Relaxed structures: Ag2ZnGa2S5

Biaxial strain was applied to Ag2ZnGa2S5 in the (001) plane. Positive strain is tensile. Indices refer to the conventional cell of the ordered crystal (Cm). The atoms and the rest of the lattice relaxed, so that the only stress is the imposed one.

Ag2ZnGa2S5 (Cm), relaxed in PBEsol (VASP):
{"group": "Cm", "cell": {"a": 19.976, "b": 3.767, "c": 5.703, "beta": 106.56}, "sites": [["Ag", "2a", 0.0019, 0, 0.0086], ["Ag", "2a", 0.2114, 0, 0.2223], ["Ga", "2a", 0.1047, 0.5, 0.6006], ["Ga", "2a", 0.3052, 0.5, 0.8188], ["S", "2a", 0.0082, 0.5, 0.7287], ["S", "2a", 0.1066, 0, 0.3689], ["S", "2a", 0.2049, 0.5, 0.9264], ["S", "2a", 0.315, 0, 0.5888], ["S", "2a", 0.3974, 0.5, 0.1626], ["Zn", "2a", 0.4098, 0, 0.4085]]}

Ag2ZnGa2S5 (Cm), -0.5% biaxial strain in the (001) plane, relaxed in r2SCAN (VASP):
{"group": "Cm", "cell": {"a": 19.982, "b": 3.755, "c": 5.839, "beta": 106.74}, "sites": [["Ag", "2a", 0.0019, 0, 0.0088], ["Ag", "2a", 0.2123, 0, 0.2234], ["Ga", "2a", 0.1047, 0.5, 0.5992], ["Ga", "2a", 0.3053, 0.5, 0.8202], ["S", "2a", 0.0083, 0.5, 0.7224], ["S", "2a", 0.1068, 0, 0.3728], ["S", "2a", 0.2045, 0.5, 0.9199], ["S", "2a", 0.316, 0, 0.5963], ["S", "2a", 0.3957, 0.5, 0.1634], ["Zn", "2a", 0.4096, 0, 0.4078]]}

Ag2ZnGa2S5 (Cm), -0.5% biaxial strain in the (001) plane, relaxed in PBEsol (VASP):
{"group": "Cm", "cell": {"a": 19.876, "b": 3.748, "c": 5.737, "beta": 106.54}, "sites": [["Ag", "2a", 0.0024, 0, 0.009], ["Ag", "2a", 0.2117, 0, 0.2224], ["Ga", "2a", 0.1046, 0.5, 0.6008], ["Ga", "2a", 0.3053, 0.5, 0.8191], ["S", "2a", 0.0079, 0.5, 0.7281], ["S", "2a", 0.1066, 0, 0.3694], ["S", "2a", 0.2047, 0.5, 0.9262], ["S", "2a", 0.3149, 0, 0.5891], ["S", "2a", 0.3974, 0.5, 0.1623], ["Zn", "2a", 0.4096, 0, 0.4079]]}

Ag2ZnGa2S5 (Cm), -1% biaxial strain in the (001) plane, relaxed in r2SCAN (VASP):
{"group": "Cm", "cell": {"a": 19.882, "b": 3.736, "c": 5.871, "beta": 106.7}, "sites": [["Ag", "2a", 0.0024, 0, 0.0092], ["Ag", "2a", 0.2126, 0, 0.2229], ["Ga", "2a", 0.1047, 0.5, 0.5991], ["Ga", "2a", 0.3055, 0.5, 0.8206], ["S", "2a", 0.008, 0.5, 0.7221], ["S", "2a", 0.1068, 0, 0.3729], ["S", "2a", 0.2042, 0.5, 0.9194], ["S", "2a", 0.3158, 0, 0.5964], ["S", "2a", 0.3957, 0.5, 0.1633], ["Zn", "2a", 0.4094, 0, 0.4082]]}

Ag2ZnGa2S5 (Cm), -1% biaxial strain in the (001) plane, relaxed in PBEsol (VASP):
{"group": "Cm", "cell": {"a": 19.776, "b": 3.729, "c": 5.771, "beta": 106.52}, "sites": [["Ag", "2a", 0.0029, 0, 0.0093], ["Ag", "2a", 0.212, 0, 0.2224], ["Ga", "2a", 0.1046, 0.5, 0.6009], ["Ga", "2a", 0.3055, 0.5, 0.8194], ["S", "2a", 0.0075, 0.5, 0.7275], ["S", "2a", 0.1066, 0, 0.3698], ["S", "2a", 0.2044, 0.5, 0.9261], ["S", "2a", 0.3148, 0, 0.5895], ["S", "2a", 0.3974, 0.5, 0.1619], ["Zn", "2a", 0.4094, 0, 0.4073]]}

Ag2ZnGa2S5 (Cm), -1.5% biaxial strain in the (001) plane, relaxed in r2SCAN (VASP):
{"group": "Cm", "cell": {"a": 19.781, "b": 3.717, "c": 5.904, "beta": 106.66}, "sites": [["Ag", "2a", 0.003, 0, 0.0097], ["Ag", "2a", 0.2129, 0, 0.223], ["Ga", "2a", 0.1046, 0.5, 0.5994], ["Ga", "2a", 0.3056, 0.5, 0.8209], ["S", "2a", 0.0076, 0.5, 0.7216], ["S", "2a", 0.1068, 0, 0.3735], ["S", "2a", 0.2039, 0.5, 0.9193], ["S", "2a", 0.3157, 0, 0.5966], ["S", "2a", 0.3957, 0.5, 0.1628], ["Zn", "2a", 0.4093, 0, 0.4076]]}

Ag2ZnGa2S5 (Cm), -1.5% biaxial strain in the (001) plane, relaxed in PBEsol (VASP):
{"group": "Cm", "cell": {"a": 19.676, "b": 3.711, "c": 5.805, "beta": 106.5}, "sites": [["Ag", "2a", 0.0033, 0, 0.0096], ["Ag", "2a", 0.2122, 0, 0.2224], ["Ga", "2a", 0.1046, 0.5, 0.6011], ["Ga", "2a", 0.3056, 0.5, 0.8198], ["S", "2a", 0.0071, 0.5, 0.7269], ["S", "2a", 0.1067, 0, 0.3703], ["S", "2a", 0.2042, 0.5, 0.9258], ["S", "2a", 0.3147, 0, 0.5898], ["S", "2a", 0.3974, 0.5, 0.1616], ["Zn", "2a", 0.4092, 0, 0.4068]]}

Ag2ZnGa2S5 (Cm), -1.5% biaxial strain in the (001) plane, other dimensions held, relaxed in r2SCAN (VASP):
{"group": "Cm", "cell": {"a": 19.782, "b": 3.717, "c": 5.8, "beta": 106.56}, "sites": [["Ag", "2a", 0.0017, 0, 0.0101], ["Ag", "2a", 0.2134, 0, 0.2245], ["Ga", "2a", 0.1046, 0.5, 0.5983], ["Ga", "2a", 0.3051, 0.5, 0.8199], ["S", "2a", 0.0081, 0.5, 0.7234], ["S", "2a", 0.1069, 0, 0.3706], ["S", "2a", 0.2039, 0.5, 0.9201], ["S", "2a", 0.3161, 0, 0.5957], ["S", "2a", 0.3955, 0.5, 0.1634], ["Zn", "2a", 0.4098, 0, 0.4082]]}

Ag2ZnGa2S5 (Cm), -1.5% biaxial strain in the (001) plane, other dimensions held, relaxed in PBEsol (VASP):
{"group": "Cm", "cell": {"a": 19.677, "b": 3.711, "c": 5.697, "beta": 106.33}, "sites": [["Ag", "2a", 0.0022, 0, 0.0103], ["Ag", "2a", 0.2128, 0, 0.2237], ["Ga", "2a", 0.1045, 0.5, 0.5997], ["Ga", "2a", 0.3051, 0.5, 0.8189], ["S", "2a", 0.0076, 0.5, 0.7286], ["S", "2a", 0.1067, 0, 0.3673], ["S", "2a", 0.2041, 0.5, 0.9261], ["S", "2a", 0.3151, 0, 0.5892], ["S", "2a", 0.3971, 0.5, 0.1623], ["Zn", "2a", 0.4097, 0, 0.4079]]}
